Relaxed surfaces of HgTiSe2 (P-3m1)

Miller indices refer to the conventional cell with roughly a = 3.5 Å, c = 9.1 Å. A slab's termination, or an adsorbate's site, needn't be the most stable one. Unless it was free, the lattice is the bulk crystal's, which may come from another functional.

A (0001) slab (2 Hg, 4 Se and 2 Ti atoms), relaxed in r2SCAN+rVV10 with the first 3 atoms held:
8
Lattice="3.5133 0 0 -1.7567 3.0426 0 0 0 29.9203" pbc="T T F"
Ti 0 0 11.911
Se 0 2.028 13.448
Hg 0 0 16.472
Hg 0 0 7.353
Se 1.757 1.014 10.369
Se 1.757 1.014 19.5
Ti 0 0 21.042
Se 0 2.028 22.573

A (0001) slab (4 Hg, 8 Se and 4 Ti atoms), relaxed in r2SCAN+rVV10:
16
Lattice="3.5133 0 0 0 6.0852 0 0 0 32.9439" pbc="T T F"
Hg 0 6.067 7.397
Se 1.757 1.012 10.364
Se 0 4.059 10.355
Ti 1.757 3.037 11.889
Ti 0 6.078 11.899
Se 0 2.03 13.433
Se 1.757 5.068 13.438
Hg 0 0.001 16.472
Hg 1.757 3.042 16.471
Se 1.757 1.013 19.511
Se 0 4.06 19.506
Ti 1.757 3.049 21.045
Ti 0 0.006 21.055
Se 0 2.031 22.58
Se 1.757 5.068 22.589
Hg 1.757 3.061 25.547
